Relaxed structures from a DFT study of one Pb atom on free-standing monolayer h-BN with a 21.8° tilt boundary of pentagons and heptagons, with B-B bonds

They can include metastable forms and reference structures, such as a clean host or a free molecule. Learned potentials proposed many of the starting structures, and made any amorphous part.

A slab (B48N48Pb), relaxed in r2SCAN+rVV10:
97
Lattice="13.252 0 0 0 19.331 0 0 0 14" pbc="T T F"
N 3.399 9.662 4.798
N 10.026 9.662 4.773
B 4.262 8.557 4.939
B 10.89 8.558 4.922
B 4.262 10.771 4.916
B 10.89 10.771 4.894
N 5.635 8.95 4.978
N 12.263 8.95 4.971
B 8.632 9.665 5.039
N 5.635 10.378 4.964
N 12.263 10.379 4.953
B 2.005 9.664 5.063
N 3.77 12.061 5.145
N 10.397 12.061 5.116
N 3.77 7.271 5.191
N 10.397 7.273 5.169
B 0.027 7.984 5.22
B 6.653 7.984 5.215
N 1.437 8.305 5.234
N 8.063 8.306 5.213
N 1.437 11.026 5.21
N 8.063 11.026 5.186
B 0.027 11.348 5.189
B 6.653 11.348 5.184
B 2.345 7.145 5.342
B 8.972 7.146 5.316
B 2.345 12.188 5.301
B 8.972 12.187 5.27
N 6.157 6.611 5.429
N 12.786 6.611 5.427
N 6.157 12.724 5.381
N 12.786 12.724 5.377
B 4.745 13.069 5.423
B 11.372 13.069 5.4
B 4.746 6.265 5.473
B 11.373 6.266 5.455
N 1.877 5.813 5.641
N 8.501 5.815 5.61
N 1.877 13.521 5.591
N 8.501 13.52 5.555
B 0.463 13.797 5.637
B 7.09 13.797 5.621
B 0.463 5.538 5.688
B 7.09 5.539 5.675
N 10.891 14.382 5.725
N 4.265 4.951 5.814
N 10.891 4.953 5.782
N 4.265 14.383 5.762
B 2.829 14.587 5.841
B 9.456 14.586 5.795
B 2.829 4.747 5.891
B 9.456 4.75 5.851
N 6.621 15.137 5.919
N 13.247 15.134 5.929
B 11.841 3.889 6.028
N 6.621 4.199 5.973
N 13.247 4.201 5.981
B 5.217 15.445 6.001
B 11.841 15.446 5.976
B 5.218 3.89 6.05
N 8.977 3.444 6.207
N 2.353 15.894 6.216
N 8.977 15.891 6.151
B 0.92 16.193 6.238
B 7.56 16.189 6.2
N 11.374 2.553 6.32
B 0.92 3.14 6.284
B 7.56 3.146 6.251
N 2.353 3.44 6.265
N 4.754 16.783 6.322
N 11.374 16.78 6.276
N 4.754 2.549 6.363
B 9.952 16.913 6.443
B 5.678 1.404 6.504
B 12.288 1.412 6.504
N 7.08 1.792 6.536
B 9.951 2.418 6.489
B 3.333 16.903 6.514
N 0.431 17.526 6.528
N 7.08 17.539 6.499
B 5.677 17.927 6.479
B 12.288 17.919 6.478
N 5.144 -0.001 6.61
N 11.741 -0.001 6.626
N 0.431 1.805 6.561
B 3.333 2.427 6.553
B 1.415 18.526 6.842
B 8.075 18.5 6.833
B 1.415 0.8 6.857
B 8.075 0.827 6.853
N 9.47 1.173 6.924
N 9.47 18.152 6.893
B 3.719 19.328 6.899
B 10.305 19.329 6.853
N 2.853 1.161 6.989
N 2.853 18.163 6.966
Pb 2.412 19.308 9.227

A slab (B48N48Pb), relaxed in r2SCAN+rVV10:
97
Lattice="13.252 0 0 0 19.331 0 0 0 14" pbc="T T F"
N 3.408 9.666 4.791
N 10.029 9.666 4.783
B 4.27 8.559 4.923
B 10.893 8.559 4.902
N 12.266 8.951 4.943
N 12.266 10.38 4.945
B 4.27 10.772 4.924
B 10.893 10.772 4.905
N 5.642 8.952 4.979
B 2.011 9.666 5.034
B 8.636 9.666 5.049
N 5.642 10.38 4.98
N 3.778 7.269 5.141
N 10.401 7.269 5.126
N 3.778 12.062 5.145
N 10.401 12.062 5.132
B 0.032 7.981 5.164
B 6.659 7.982 5.201
N 1.442 8.302 5.178
N 8.069 8.303 5.204
N 1.442 11.029 5.181
N 8.069 11.027 5.207
B 6.659 11.349 5.203
B 0.032 11.35 5.167
N 12.79 6.603 5.348
B 2.351 7.141 5.273
B 8.977 7.142 5.284
B 2.351 12.19 5.277
B 8.977 12.189 5.289
B 4.752 6.258 5.416
B 11.377 6.257 5.384
N 6.165 6.605 5.39
N 6.165 12.726 5.395
N 12.79 12.728 5.353
B 4.752 13.073 5.421
B 11.377 13.073 5.391
N 1.882 5.803 5.539
N 1.882 13.528 5.544
B 0.47 5.526 5.584
B 7.095 5.529 5.63
N 8.507 5.806 5.563
N 8.507 13.525 5.57
B 0.47 13.804 5.59
B 7.095 13.801 5.636
N 4.271 4.94 5.73
N 10.896 4.939 5.699
N 4.271 14.39 5.735
N 10.896 14.391 5.706
B 2.835 4.735 5.784
B 9.461 4.738 5.789
B 2.835 14.595 5.79
B 9.461 14.593 5.795
B 11.848 3.877 5.929
N 0 4.182 5.858
N 6.627 4.188 5.923
N 0 15.148 5.864
N 6.627 15.143 5.928
B 11.848 15.454 5.935
B 5.22 3.876 5.982
B 5.22 15.455 5.987
N 2.357 3.427 6.131
N 2.357 15.904 6.136
N 11.38 2.54 6.24
B 0.937 3.13 6.153
B 7.561 3.136 6.212
N 8.983 3.431 6.152
N 8.983 15.9 6.158
B 0.937 16.201 6.157
B 7.561 16.195 6.217
N 11.38 16.791 6.244
N 4.756 2.539 6.289
N 4.756 16.792 6.293
B 12.3 1.423 6.447
B 9.957 2.411 6.444
B 9.957 16.92 6.448
B 12.3 17.908 6.45
B 5.666 1.401 6.49
N 0.452 1.787 6.452
N 7.08 1.786 6.524
B 3.326 2.406 6.453
B 3.326 16.926 6.456
N 0.452 17.544 6.455
N 7.08 17.545 6.527
B 5.666 17.93 6.492
N 5.118 0 6.636
N 11.76 0 6.673
B 3.673 0 6.872
B 10.302 0.001 6.889
B 1.436 0.829 6.873
B 8.075 0.831 6.866
N 2.843 1.176 6.929
N 9.479 1.179 6.926
N 2.843 18.156 6.93
N 9.479 18.153 6.927
B 1.436 18.502 6.874
B 8.075 18.501 6.868
Pb 12.993 0.001 9.217

A slab (B48N48Pb), relaxed in r2SCAN+rVV10:
97
Lattice="13.252 0 0 0 19.331 0 0 0 14" pbc="T T F"
Pb 0.814 18.451 5.473
N 3.4 9.672 6.37
N 10.025 9.673 6.373
B 4.262 8.565 6.507
B 10.888 8.566 6.506
B 4.263 10.778 6.5
B 10.888 10.779 6.504
N 5.635 8.958 6.555
N 12.261 8.958 6.552
B 2.006 9.672 6.637
B 8.631 9.673 6.64
N 5.636 10.386 6.551
N 12.261 10.386 6.551
N 10.395 7.279 6.747
N 3.772 12.067 6.736
N 10.396 12.067 6.741
N 3.77 7.279 6.751
B 0.026 7.993 6.795
B 6.652 7.991 6.796
N 1.436 8.314 6.803
N 8.062 8.313 6.803
N 1.437 11.033 6.792
N 8.063 11.033 6.799
B 0.027 11.352 6.785
B 6.653 11.354 6.789
B 2.345 7.154 6.906
B 8.97 7.153 6.901
B 2.346 12.191 6.886
B 8.971 12.193 6.895
B 4.745 6.272 7.038
B 11.371 6.273 7.036
N 6.157 6.617 7.002
N 12.783 6.62 7.003
N 6.159 12.729 6.991
N 12.784 12.727 6.988
B 4.747 13.074 7.022
B 11.372 13.074 7.023
N 1.875 5.825 7.207
N 8.5 5.822 7.196
N 1.876 13.525 7.176
N 8.502 13.526 7.187
B 0.464 13.797 7.235
B 7.09 13.801 7.245
B 7.089 5.545 7.256
B 0.463 5.55 7.266
B 9.454 4.757 7.441
N 4.264 4.96 7.377
N 10.889 4.962 7.372
N 4.266 14.387 7.357
N 10.891 14.389 7.356
B 2.832 14.587 7.422
B 9.454 14.591 7.43
B 2.828 4.759 7.454
N 6.621 15.141 7.544
N 13.246 15.138 7.526
B 5.215 3.897 7.623
B 11.84 3.901 7.625
N 6.62 4.206 7.556
N 13.245 4.215 7.573
B 5.216 15.451 7.606
B 11.84 15.452 7.594
B 7.553 3.152 7.844
N 2.349 3.455 7.819
N 8.974 3.451 7.8
N 2.353 15.895 7.774
N 8.976 15.897 7.791
B 0.935 16.189 7.768
B 7.554 16.195 7.835
N 4.752 2.56 7.93
N 11.375 2.563 7.925
B 0.926 3.163 7.869
N 4.753 16.788 7.914
N 11.377 16.79 7.903
N 0.449 17.567 7.997
B 12.27 17.946 8.042
B 5.661 1.416 8.108
B 12.287 1.427 8.108
N 7.07 1.8 8.14
B 3.324 2.43 8.099
B 9.948 2.429 8.088
B 3.327 16.92 8.069
B 9.948 16.921 8.076
N 7.071 17.547 8.133
B 5.661 17.933 8.1
N 5.113 0.007 8.24
N 11.736 0.013 8.231
N 0.438 1.817 8.165
B 1.444 0.843 8.417
B 1.453 18.525 8.378
B 3.673 0.009 8.465
B 10.295 0.011 8.464
B 8.066 0.838 8.462
N 2.842 1.183 8.526
N 9.464 1.185 8.527
N 2.841 18.161 8.507
N 9.466 18.163 8.514
B 8.067 18.509 8.455

A slab (B48N48Pb), relaxed in r2SCAN+rVV10:
97
Lattice="13.252 0 0 0 19.331 0 0 0 14" pbc="T T F"
Pb 11.56 19.328 5.435
N 3.406 9.666 6.421
N 10.032 9.666 6.417
B 4.269 8.559 6.551
B 10.895 8.56 6.55
N 5.642 8.951 6.599
N 12.268 8.952 6.6
N 5.642 10.38 6.601
N 12.268 10.38 6.601
B 4.269 10.772 6.553
B 10.895 10.772 6.552
B 2.013 9.666 6.687
B 8.638 9.666 6.684
N 3.777 7.271 6.787
N 10.403 7.273 6.792
B 0.034 7.986 6.839
B 6.659 7.984 6.835
N 1.444 8.306 6.846
N 8.069 8.306 6.845
N 1.444 11.025 6.849
N 8.069 11.026 6.846
B 0.034 11.346 6.842
B 6.659 11.347 6.838
N 3.777 12.06 6.792
N 10.403 12.059 6.795
B 2.352 7.147 6.942
B 8.978 7.147 6.945
B 2.352 12.185 6.946
B 8.978 12.184 6.948
N 6.165 6.609 7.037
N 12.791 6.612 7.047
N 6.165 12.722 7.041
B 4.753 6.263 7.07
B 11.378 6.268 7.083
N 12.791 12.719 7.051
B 4.753 13.068 7.075
B 11.378 13.063 7.087
N 1.883 5.815 7.237
N 8.508 5.815 7.24
N 1.883 13.516 7.242
N 8.508 13.516 7.245
B 0.471 5.541 7.301
B 7.096 5.537 7.293
B 0.471 13.79 7.306
B 7.096 13.794 7.298
N 4.272 4.95 7.402
N 10.897 4.958 7.426
N 4.271 14.381 7.408
N 10.897 14.373 7.432
B 2.836 4.75 7.479
B 9.461 4.753 7.492
B 2.836 14.581 7.484
B 9.461 14.578 7.497
B 5.221 3.886 7.65
N 0.002 4.204 7.608
N 6.627 4.197 7.59
N 0.002 15.127 7.614
N 6.627 15.134 7.595
B 11.848 3.9 7.678
B 5.221 15.445 7.654
B 11.848 15.431 7.683
N 2.357 3.445 7.843
N 2.357 15.886 7.848
B 7.56 3.145 7.885
B 0.937 3.152 7.894
N 8.981 3.447 7.854
N 8.981 15.884 7.859
B 0.937 16.179 7.899
B 7.56 16.186 7.89
N 4.757 2.549 7.955
N 11.383 2.566 7.993
N 4.757 16.782 7.958
N 11.383 16.766 7.997
B 5.666 1.407 8.141
B 12.3 1.43 8.131
B 3.33 2.419 8.124
B 9.954 2.427 8.139
B 3.33 16.912 8.128
B 9.954 16.905 8.143
B 5.666 17.925 8.143
B 12.3 17.902 8.133
N 11.738 0 8.208
N 0.453 1.8 8.194
N 7.076 1.793 8.181
N 0.454 17.532 8.197
N 7.076 17.539 8.184
N 5.117 0 8.276
B 3.677 0.001 8.504
B 10.288 0.001 8.479
B 1.448 0.832 8.505
B 8.069 0.831 8.503
B 1.448 18.501 8.506
B 8.069 18.502 8.505
N 2.845 1.177 8.563
N 9.469 1.178 8.563
N 2.845 18.156 8.565
N 9.469 18.154 8.565

A slab (B48N48Pb), relaxed in r2SCAN+rVV10:
97
Lattice="13.252 0 0 0 19.331 0 0 0 14" pbc="T T F"
Pb 0.81 0.883 5.473
N 3.395 9.659 6.372
N 10.02 9.658 6.371
B 4.258 8.553 6.504
B 10.883 8.552 6.504
B 4.258 10.765 6.509
B 10.883 10.765 6.504
N 5.631 8.944 6.554
N 12.256 8.944 6.551
B 2.001 9.659 6.638
B 8.627 9.658 6.64
N 5.631 10.373 6.557
N 12.256 10.373 6.551
N 3.767 7.264 6.74
N 10.392 7.264 6.743
N 10.391 12.052 6.745
B 0.022 7.979 6.787
B 6.648 7.977 6.792
N 1.432 8.298 6.795
N 8.058 8.298 6.801
N 1.431 11.017 6.802
N 8.057 11.018 6.802
B 0.021 11.338 6.793
B 6.648 11.34 6.796
N 3.765 12.052 6.751
B 2.341 7.14 6.89
B 8.966 7.138 6.898
B 2.34 12.177 6.905
B 8.966 12.177 6.9
B 4.742 6.258 7.027
B 11.367 6.257 7.026
N 6.154 6.602 6.995
N 12.779 6.604 6.991
N 6.153 12.714 7.002
N 12.778 12.711 7.002
B 4.74 13.059 7.038
B 11.366 13.058 7.034
B 0.459 5.535 7.238
B 7.085 5.53 7.249
N 1.871 5.806 7.18
N 8.497 5.806 7.191
N 1.87 13.507 7.206
N 8.496 13.509 7.195
B 0.458 13.781 7.265
B 7.084 13.786 7.255
B 2.827 4.744 7.425
B 9.449 4.74 7.433
N 4.261 4.944 7.361
N 10.886 4.942 7.359
N 4.259 14.371 7.376
N 10.884 14.369 7.371
B 9.449 14.574 7.44
N 6.617 4.19 7.548
N 13.241 4.193 7.529
B 2.823 14.572 7.452
B 5.212 3.88 7.609
B 11.835 3.88 7.597
N 6.615 15.124 7.555
N 13.24 15.116 7.572
B 5.21 15.434 7.622
B 11.835 15.43 7.624
B 0.93 3.142 7.771
B 7.549 3.136 7.838
N 2.348 3.436 7.777
N 8.971 3.434 7.794
N 2.344 15.876 7.817
N 8.969 15.88 7.799
B 7.549 16.178 7.844
N 4.748 2.543 7.916
N 11.372 2.541 7.906
B 0.921 16.168 7.868
N 4.747 16.771 7.929
N 11.37 16.768 7.925
B 12.265 1.385 8.044
N 0.444 1.764 8
B 5.657 1.398 8.102
N 7.066 1.784 8.135
B 3.322 2.411 8.071
B 9.943 2.41 8.078
B 3.319 16.901 8.098
B 9.943 16.902 8.088
N 7.066 17.53 8.14
B 5.656 17.915 8.108
B 12.282 17.904 8.108
N 0.433 17.514 8.163
N 5.109 19.323 8.241
N 11.731 19.318 8.232
B 1.448 0.806 8.379
B 1.439 18.488 8.416
B 8.062 0.821 8.457
N 2.836 1.17 8.508
N 9.461 1.167 8.515
N 2.837 18.147 8.524
N 9.46 18.145 8.527
B 8.061 18.493 8.462
B 3.668 19.322 8.465
B 10.29 19.32 8.465

A slab (B48N48Pb), relaxed in r2SCAN+rVV10:
97
Lattice="13.252 0 0 0 19.331 0 0 0 14" pbc="T T F"
Pb 13.025 0.001 4.768
B 3.672 0 7.115
B 10.299 0 7.096
B 1.435 0.83 7.109
B 8.072 0.831 7.122
N 2.842 1.176 7.058
N 9.476 1.18 7.059
N 2.843 18.155 7.053
N 9.476 18.152 7.062
B 1.434 18.501 7.105
B 8.072 18.5 7.123
N 11.758 0 7.308
N 5.116 0 7.354
B 5.664 1.401 7.5
B 12.297 1.425 7.532
N 0.449 1.789 7.527
N 7.077 1.787 7.465
B 3.324 2.406 7.534
B 9.954 2.413 7.539
B 3.324 16.924 7.529
B 9.954 16.919 7.541
N 0.449 17.542 7.524
N 7.077 17.545 7.466
B 5.664 17.93 7.499
B 12.297 17.907 7.532
N 4.754 2.54 7.7
N 11.378 2.542 7.74
N 4.754 16.791 7.698
N 11.378 16.79 7.741
B 0.934 3.132 7.829
B 7.558 3.137 7.777
N 8.98 3.432 7.835
N 2.354 15.901 7.848
N 8.98 15.9 7.837
B 0.934 16.199 7.825
B 7.558 16.195 7.779
N 2.354 3.429 7.853
B 5.217 3.877 8.01
B 5.217 15.454 8.009
B 11.845 3.879 8.054
N 6.624 4.189 8.071
N 13.25 4.184 8.125
N 6.624 15.143 8.071
N 13.25 15.146 8.123
B 11.845 15.452 8.054
B 2.833 4.736 8.205
B 9.458 4.739 8.202
B 2.833 14.594 8.202
B 9.458 14.593 8.203
N 4.269 4.941 8.265
N 10.893 4.941 8.29
N 4.269 14.39 8.262
N 10.893 14.39 8.29
B 0.467 5.528 8.406
B 7.093 5.53 8.369
N 8.505 5.806 8.435
N 8.505 13.526 8.435
B 0.467 13.803 8.403
B 7.093 13.802 8.369
N 1.879 5.803 8.453
N 1.879 13.527 8.45
B 4.749 6.258 8.586
B 11.375 6.258 8.611
N 6.162 6.605 8.615
N 12.787 6.603 8.647
N 6.162 12.727 8.614
N 12.787 12.728 8.646
B 4.749 13.073 8.584
B 11.375 13.073 8.611
B 2.349 7.14 8.728
B 8.974 7.142 8.72
B 2.349 12.191 8.725
B 8.974 12.19 8.72
B 0.03 7.981 8.836
B 6.657 7.982 8.81
N 1.44 8.302 8.824
N 8.066 8.303 8.807
N 1.44 11.029 8.822
N 8.066 11.028 8.806
B 0.03 11.35 8.835
B 6.656 11.35 8.81
N 3.775 7.268 8.865
N 10.399 7.269 8.877
N 3.775 12.063 8.864
N 10.399 12.063 8.878
N 5.64 8.951 9.037
B 2.009 9.665 8.974
B 8.634 9.666 8.965
N 5.64 10.38 9.036
B 4.267 8.558 9.091
B 10.891 8.559 9.107
N 12.264 8.951 9.062
N 12.264 10.38 9.062
B 4.267 10.773 9.09
B 10.891 10.773 9.107
N 3.405 9.666 9.224
N 10.027 9.666 9.232

A slab (B48N48Pb), relaxed in r2SCAN+rVV10:
97
Lattice="13.252 0 0 0 19.331 0 0 0 14" pbc="T T F"
Pb 2.495 0.39 5.442
N 3.401 9.674 6.378
N 10.027 9.673 6.372
B 4.265 8.567 6.5
B 10.89 8.565 6.501
B 4.264 10.778 6.534
B 10.891 10.777 6.522
N 5.638 8.958 6.552
N 12.263 8.957 6.554
N 5.638 10.386 6.573
N 12.264 10.385 6.568
N 3.773 7.279 6.736
N 10.398 7.278 6.739
B 2.009 9.671 6.657
B 8.635 9.671 6.65
B 0.028 7.991 6.793
B 6.655 7.992 6.793
N 1.438 8.312 6.805
N 8.065 8.312 6.806
N 1.439 11.023 6.848
N 8.066 11.026 6.831
B 0.029 11.344 6.838
B 6.656 11.347 6.832
N 3.772 12.057 6.811
N 10.4 12.06 6.786
B 2.347 7.156 6.894
B 8.974 7.153 6.9
B 8.975 12.183 6.944
B 4.749 6.273 7.02
B 11.372 6.271 7.027
N 6.161 6.617 6.994
N 12.784 6.617 6.993
B 2.348 12.178 6.977
N 6.161 12.714 7.066
N 12.787 12.712 7.07
B 4.748 13.056 7.12
B 11.375 13.059 7.098
B 0.464 5.546 7.238
N 1.876 5.825 7.183
N 8.504 5.822 7.197
N 4.268 4.957 7.343
B 7.093 5.548 7.254
N 1.878 13.498 7.314
N 8.505 13.51 7.259
B 7.094 13.782 7.329
B 2.83 4.76 7.4
B 9.455 4.756 7.439
N 10.89 4.959 7.364
B 0.466 13.773 7.365
N 10.894 14.367 7.449
N 13.244 4.206 7.524
N 4.268 14.358 7.494
B 9.459 14.571 7.513
B 5.222 3.897 7.587
B 11.839 3.893 7.601
N 6.625 4.208 7.552
B 2.832 14.556 7.584
N 6.625 15.116 7.643
N 2.349 3.441 7.695
N 13.248 15.104 7.685
B 5.22 15.421 7.729
B 11.844 15.425 7.712
B 3.332 2.406 7.842
N 4.762 2.547 7.841
B 0.924 3.141 7.753
B 7.556 3.15 7.834
N 8.975 3.449 7.795
N 11.373 2.557 7.911
N 8.98 15.877 7.871
B 7.561 16.172 7.915
N 2.832 1.104 8.029
N 0.433 1.791 8.027
N 2.353 15.853 7.972
B 0.928 16.152 7.993
N 4.758 16.758 8.033
N 11.379 16.768 7.991
B 5.67 1.401 8.051
B 12.278 1.409 8.074
N 7.073 1.795 8.12
B 9.948 2.425 8.077
B 9.952 16.905 8.142
N 11.742 -0.001 8.244
B 1.421 0.786 8.169
B 3.33 16.884 8.211
N 0.437 17.505 8.249
N 7.079 17.528 8.188
B 5.673 17.906 8.151
B 12.289 17.91 8.162
N 5.131 19.32 8.197
B 3.683 19.294 8.289
B 8.069 0.832 8.447
B 1.443 18.49 8.41
B 10.301 0.002 8.469
N 9.466 1.179 8.506
N 9.469 18.159 8.548
B 8.072 18.503 8.477
N 2.846 18.156 8.558

A slab (B48N48Pb), relaxed in r2SCAN+rVV10:
97
Lattice="13.252 0 0 0 19.331 0 0 0 14" pbc="T T F"
B 3.665 0.003 5.538
B 10.287 0.005 5.536
B 8.058 0.832 5.526
N 2.834 1.177 5.458
N 9.457 1.179 5.453
N 2.832 18.155 5.516
N 9.458 18.157 5.509
B 1.436 0.837 5.573
B 1.444 18.521 5.638
B 8.058 18.504 5.561
N 5.105 0.004 5.762
N 11.728 0.01 5.768
N 0.43 1.814 5.813
N 7.062 1.799 5.833
B 5.653 1.414 5.872
B 12.279 1.425 5.872
B 3.316 2.429 5.869
B 9.94 2.428 5.875
N 7.063 17.546 5.897
B 5.653 17.931 5.923
N 4.744 2.56 6.036
N 11.367 2.564 6.037
B 3.319 16.919 5.97
B 9.94 16.92 5.961
N 0.44 17.566 6.026
B 12.262 17.945 5.977
B 0.918 3.164 6.092
B 7.546 3.154 6.114
N 2.341 3.458 6.138
N 4.745 16.788 6.124
N 11.369 16.791 6.132
N 8.966 3.454 6.152
B 7.546 16.197 6.21
B 5.207 3.9 6.333
B 11.832 3.905 6.327
N 2.345 15.898 6.274
N 8.968 15.9 6.259
B 0.927 16.191 6.274
N 6.612 4.21 6.397
N 13.237 4.218 6.38
B 5.208 15.454 6.443
B 2.82 4.763 6.499
B 9.446 4.762 6.507
N 6.613 15.144 6.506
N 13.238 15.141 6.524
B 11.832 15.455 6.454
N 4.256 4.964 6.574
N 10.881 4.966 6.574
B 2.824 14.591 6.631
B 9.446 14.595 6.623
B 7.081 5.549 6.697
B 0.454 5.554 6.689
N 1.867 5.828 6.748
N 4.258 14.391 6.698
N 10.883 14.393 6.699
N 8.493 5.826 6.755
B 0.456 13.8 6.816
B 7.082 13.805 6.805
B 4.737 6.274 6.918
B 11.363 6.277 6.916
N 1.868 13.528 6.875
N 8.494 13.529 6.865
N 6.15 6.62 6.957
N 12.775 6.622 6.955
B 4.739 13.076 7.026
B 11.363 13.077 7.028
B 2.337 7.155 7.06
B 8.962 7.155 7.06
B 8.963 12.194 7.147
N 6.151 12.731 7.054
N 12.776 12.729 7.059
N 3.762 7.279 7.211
N 10.387 7.28 7.211
B 0.018 7.993 7.183
B 6.644 7.991 7.179
N 1.428 8.313 7.181
N 8.054 8.313 7.176
N 1.429 11.032 7.232
N 8.055 11.033 7.226
B 0.019 11.353 7.244
B 6.645 11.354 7.238
B 2.338 12.192 7.153
N 3.763 12.067 7.305
N 10.388 12.068 7.304
N 5.628 8.954 7.432
N 12.252 8.955 7.437
B 1.998 9.669 7.366
B 8.623 9.67 7.362
B 4.255 8.562 7.473
B 10.879 8.563 7.475
N 5.628 10.383 7.46
N 12.253 10.383 7.466
B 4.255 10.774 7.518
B 10.88 10.775 7.52
N 3.392 9.665 7.629
N 10.016 9.667 7.63
Pb 0.802 18.463 8.547
